Relaxed structures: P21/m MoTe2(001) on P63/mmc Nb2AlC(10-10)

4 cells of MoTe2(001) on 2 of Nb2AlC(10-10), with [100] along [1-210]; the film is strained by −0.5% and −2.2% in the plane and +2.3% along its normal. The learned potential PET-MAD placed the film on the substrate, for up to three pairs of terminations. DFT then relaxed up to 6 Å on each side of the interface, with the rest of the substrate held and the rest of the film rigid, and the same atoms of each slab alone.

The interface (20 Al, 20 C, 16 Mo, 40 Nb and 32 Te atoms), relaxed in r2SCAN+rVV10:
128
Lattice="6.1932 0 0 0 13.9224 0 0 0 40.32" pbc="T T F"
Al 0 10.435 6.96
Al 3.096 10.435 6.96
Nb 1.551 8.145 7.591
Nb 4.648 8.145 7.591
Nb 1.55 12.727 7.591
Nb 4.647 12.727 7.591
C 3.096 0.144 8.184
C 6.192 0.144 8.184
C 0 6.803 8.185
C 3.097 6.803 8.185
Nb 1.548 1.219 9.208
Nb 4.645 1.219 9.208
Nb 1.549 5.733 9.215
Nb 4.646 5.733 9.215
Al 1.55 10.438 9.285
Al 4.646 10.438 9.285
Nb 0.002 8.19 10.083
Nb 3.099 8.19 10.083
Nb 0.003 12.692 10.09
Nb 3.1 12.692 10.09
Al 0.001 3.478 10.152
Al 3.098 3.478 10.152
C 1.549 0.022 10.991
C 4.645 0.022 10.991
C 1.549 6.941 10.992
C 4.645 6.941 10.992
Nb -0.001 1.247 11.884
Nb 3.096 1.247 11.884
Nb 0 5.715 11.885
Nb 3.097 5.715 11.885
Al 3.094 10.44 11.855
Al 6.191 10.44 11.855
Al 1.548 3.481 12.755
Al 4.645 3.481 12.755
Nb 1.548 8.212 12.755
Nb 4.645 8.212 12.755
Nb 1.548 12.672 12.755
Nb 4.645 12.672 12.755
C 0 0 13.649
C 3.097 0 13.649
C 0 6.961 13.649
C 3.097 6.961 13.649
Nb 1.548 1.25 14.543
Nb 4.645 1.25 14.543
Nb 1.548 5.711 14.543
Nb 4.645 5.711 14.543
Al 1.548 10.442 14.543
Al 4.645 10.442 14.543
Al 0.017 3.481 15.35
Al 3.078 3.48 15.354
Nb 0.002 8.215 15.406
Nb 3.095 8.214 15.407
Nb 0.003 12.675 15.413
Nb 3.091 12.676 15.415
C 1.549 6.989 16.319
C 4.646 7.002 16.32
C 1.548 13.903 16.332
C 4.644 13.888 16.331
Nb 3.106 1.222 17.234
Nb 6.184 1.219 17.225
Nb 3.094 5.749 17.215
Nb 0.005 5.752 17.211
Al 3.094 10.447 17.202
Al 6.192 10.446 17.203
Al 4.652 3.503 17.724
Al 1.543 3.485 17.854
Nb 1.55 8.205 18.098
Nb 4.645 8.217 18.1
Nb 1.544 12.678 18.132
Nb 4.643 12.68 18.108
C 0.001 7.089 19.054
C 3.099 7.095 19.062
C 3.098 13.783 19.094
C 6.177 13.796 19.094
Nb 1.54 1.246 19.663
Nb 1.554 5.756 19.8
Nb 4.646 5.842 19.806
Nb 4.632 1.028 20.015
Al 3.237 3.453 20.016
Al 6.049 3.456 20.031
Te 1.517 11.404 21.946
Te 1.546 7.856 22.087
Te 1.587 4.481 22.295
Te 1.521 1.005 22.392
Te 4.651 9.643 22.503
Te 4.668 13.213 22.636
Te 4.713 6.141 22.72
Te 4.705 2.662 22.855
Mo 0.887 9.695 23.933
Mo 3.145 11.366 24.117
Mo 0.892 12.936 24.06
Mo 0.916 6.204 24.165
Mo 3.16 7.988 24.205
Mo 0.913 2.863 24.254
Mo 3.164 0.976 24.42
Mo 3.203 4.442 24.398
Te 5.572 8.006 25.617
Te 5.539 11.343 25.609
Te 5.677 0.91 25.703
Te 5.612 4.508 25.845
Te 2.474 9.7 26.129
Te 2.512 13.034 26.214
Te 2.581 6.279 26.264
Te 2.564 2.716 26.386
Te 5.319 2.722 29.355
Te 5.319 6.203 29.355
Te 5.319 9.684 29.355
Te 5.319 13.164 29.355
Te 2.196 0.982 29.927
Te 2.196 4.463 29.927
Te 2.196 7.943 29.927
Te 2.196 11.424 29.927
Mo 5.964 0.98 31.324
Mo 5.964 4.461 31.324
Mo 5.964 7.941 31.324
Mo 5.964 11.422 31.324
Mo 3.721 2.716 31.524
Mo 3.721 6.197 31.524
Mo 3.721 9.677 31.524
Mo 3.721 13.158 31.524
Te 1.289 2.715 32.942
Te 1.289 6.195 32.942
Te 1.289 9.676 32.942
Te 1.289 13.157 32.942
Te 4.364 0.977 33.49
Te 4.364 4.457 33.49
Te 4.364 7.938 33.49
Te 4.364 11.419 33.49

The strained slab of P21/m MoTe2(001) alone (16 Mo and 32 Te atoms), relaxed in r2SCAN+rVV10:
48
Lattice="6.1932 0 0 0 13.9224 0 0 0 25.6" pbc="T T F"
Te 1.466 0.995 7.154
Te 1.465 4.475 7.155
Te 1.466 7.958 7.154
Te 1.465 11.437 7.155
Te 4.597 2.735 7.745
Te 4.598 6.216 7.739
Te 4.597 9.697 7.744
Te 4.598 13.177 7.739
Mo 0.843 2.734 9.11
Mo 0.842 6.217 9.11
Mo 0.843 9.697 9.11
Mo 0.841 13.178 9.111
Mo 3.074 0.99 9.329
Mo 3.073 4.481 9.328
Mo 3.074 7.95 9.328
Mo 3.073 11.442 9.328
Te 5.514 0.994 10.688
Te 5.514 4.475 10.687
Te 5.514 7.955 10.688
Te 5.514 11.436 10.687
Te 2.438 2.735 11.286
Te 2.434 6.215 11.291
Te 2.439 9.696 11.285
Te 2.434 13.177 11.291
Te 5.016 2.739 14.274
Te 5.016 6.22 14.274
Te 5.016 9.7 14.274
Te 5.016 13.181 14.274
Te 1.892 0.999 14.846
Te 1.892 4.479 14.846
Te 1.892 7.96 14.846
Te 1.892 11.441 14.846
Mo 5.66 0.997 16.243
Mo 5.66 4.477 16.243
Mo 5.66 7.958 16.243
Mo 5.66 11.439 16.243
Mo 3.417 2.733 16.443
Mo 3.417 6.213 16.443
Mo 3.417 9.694 16.443
Mo 3.417 13.175 16.443
Te 0.985 2.732 17.861
Te 0.985 6.212 17.861
Te 0.985 9.693 17.861
Te 0.985 13.173 17.861
Te 4.06 0.994 18.409
Te 4.06 4.474 18.409
Te 4.06 7.955 18.409
Te 4.06 11.435 18.409

The interface (20 Al, 20 C, 16 Mo, 40 Nb and 32 Te atoms), relaxed in r2SCAN+rVV10:
128
Lattice="6.1932 0 0 0 13.9224 0 0 0 40.32" pbc="T T F"
Al 0 10.435 6.958
Al 3.096 10.435 6.958
Nb 1.551 8.145 7.589
Nb 4.648 8.145 7.589
Nb 1.55 12.727 7.59
Nb 4.647 12.727 7.59
C 3.096 0.144 8.182
C 6.192 0.144 8.182
C 0 6.803 8.184
C 3.097 6.803 8.184
Nb 1.548 1.219 9.207
Nb 4.645 1.219 9.207
Nb 1.549 5.733 9.213
Nb 4.646 5.733 9.213
Al 1.55 10.438 9.284
Al 4.646 10.438 9.284
Nb 0.002 8.19 10.081
Nb 3.099 8.19 10.081
Nb 0.003 12.692 10.089
Nb 3.1 12.692 10.089
Al 0.001 3.478 10.15
Al 3.098 3.478 10.15
C 1.549 0.022 10.989
C 4.645 0.022 10.989
C 1.549 6.941 10.99
C 4.645 6.941 10.99
Nb -0.001 1.247 11.882
Nb 3.096 1.247 11.882
Nb 0 5.715 11.883
Nb 3.097 5.715 11.883
Al 3.094 10.44 11.854
Al 6.191 10.44 11.854
Al 1.548 3.481 12.753
Al 4.645 3.481 12.753
Nb 1.548 8.212 12.753
Nb 4.645 8.212 12.753
Nb 1.548 12.672 12.753
Nb 4.645 12.672 12.753
C 0 0 13.647
C 3.097 0 13.647
C 0 6.961 13.647
C 3.097 6.961 13.647
Nb 1.548 1.25 14.541
Nb 4.645 1.25 14.541
Nb 1.548 5.711 14.541
Nb 4.645 5.711 14.541
Al 1.548 10.442 14.541
Al 4.645 10.442 14.541
Al 3.078 3.48 15.35
Al 0.02 3.48 15.354
Nb 0.002 8.214 15.405
Nb 3.094 8.215 15.405
Nb 0.005 12.675 15.413
Nb 3.093 12.674 15.411
C 1.547 6.99 16.318
C 4.644 7.003 16.319
C 1.548 13.899 16.332
C 4.646 13.886 16.329
Nb 3.105 1.216 17.223
Nb 6.183 1.22 17.231
Nb 0.002 5.748 17.213
Nb 3.091 5.752 17.208
Al 0.001 10.446 17.201
Al 3.099 10.445 17.202
Al 4.636 3.502 17.722
Al 1.554 3.484 17.858
Nb 1.547 8.204 18.098
Nb 4.644 8.215 18.1
Nb 1.552 12.673 18.132
Nb 4.647 12.678 18.106
C 3.095 7.086 19.053
C 6.191 7.091 19.061
C 3.112 13.794 19.091
C 6.191 13.783 19.09
Nb 1.556 1.245 19.663
Nb 1.542 5.751 19.796
Nb 4.643 5.843 19.812
Nb 4.656 1.018 20.025
Al 6.046 3.45 20.016
Al 3.245 3.453 20.035
Te 1.568 11.398 21.956
Te 1.542 7.859 22.09
Te 1.502 4.482 22.294
Te 1.565 1.005 22.396
Te 4.626 9.639 22.504
Te 4.614 13.206 22.649
Te 4.569 6.141 22.731
Te 4.573 2.658 22.852
Mo 2.2 9.688 23.943
Mo 6.136 11.346 24.128
Mo 2.192 12.935 24.065
Mo 2.169 6.206 24.165
Mo 6.122 8.004 24.209
Mo 2.176 2.863 24.258
Mo 6.117 0.998 24.425
Mo 6.079 4.414 24.399
Te 3.713 8.003 25.624
Te 3.745 11.341 25.616
Te 3.606 0.911 25.706
Te 3.674 4.504 25.847
Te 0.614 9.697 26.145
Te 0.564 13.034 26.211
Te 0.499 6.273 26.258
Te 0.527 2.714 26.401
Te 3.281 2.736 29.352
Te 3.281 6.217 29.352
Te 3.281 9.698 29.352
Te 3.281 13.178 29.352
Te 0.199 0.991 29.931
Te 0.199 4.471 29.931
Te 0.199 7.952 29.931
Te 0.199 11.432 29.931
Mo 2.633 0.993 31.319
Mo 2.633 4.474 31.319
Mo 2.633 7.954 31.319
Mo 2.633 11.435 31.319
Mo 4.875 2.732 31.528
Mo 4.875 6.212 31.528
Mo 4.875 9.693 31.528
Mo 4.875 13.174 31.528
Te 1.113 2.732 32.938
Te 1.113 6.213 32.938
Te 1.113 9.693 32.938
Te 1.113 13.174 32.938
Te 4.227 0.993 33.493
Te 4.227 4.473 33.493
Te 4.227 7.954 33.493
Te 4.227 11.435 33.493

The strained slab of P21/m MoTe2(001) alone (16 Mo and 32 Te atoms), relaxed in r2SCAN+rVV10:
48
Lattice="6.1932 0 0 0 13.9224 0 0 0 25.6" pbc="T T F"
Te 1.407 1.016 7.156
Te 1.408 4.497 7.157
Te 1.407 7.977 7.156
Te 1.407 11.458 7.156
Te 4.454 2.757 7.739
Te 4.454 6.237 7.74
Te 4.454 9.718 7.739
Te 4.454 13.198 7.741
Mo 2.022 2.756 9.118
Mo 2.022 6.238 9.118
Mo 2.022 9.717 9.118
Mo 2.021 13.199 9.118
Mo 5.98 1.016 9.32
Mo 5.981 4.495 9.32
Mo 5.981 7.978 9.319
Mo 5.981 11.456 9.319
Te 3.547 1.015 10.691
Te 3.547 4.496 10.69
Te 3.548 7.977 10.691
Te 3.547 11.458 10.69
Te 0.397 2.755 11.285
Te 0.396 6.236 11.283
Te 0.397 9.716 11.285
Te 0.396 13.197 11.284
Te 3.043 2.76 14.269
Te 3.043 6.24 14.269
Te 3.043 9.721 14.269
Te 3.043 13.201 14.269
Te 6.154 1.014 14.848
Te 6.154 4.494 14.848
Te 6.154 7.975 14.848
Te 6.154 11.456 14.848
Mo 2.395 1.016 16.236
Mo 2.395 4.497 16.236
Mo 2.395 7.977 16.236
Mo 2.395 11.458 16.236
Mo 4.636 2.755 16.445
Mo 4.636 6.236 16.445
Mo 4.636 9.716 16.445
Mo 4.636 13.197 16.445
Te 0.875 2.755 17.855
Te 0.875 6.236 17.855
Te 0.875 9.716 17.855
Te 0.875 13.197 17.855
Te 3.989 1.016 18.41
Te 3.989 4.497 18.41
Te 3.989 7.977 18.41
Te 3.989 11.458 18.41
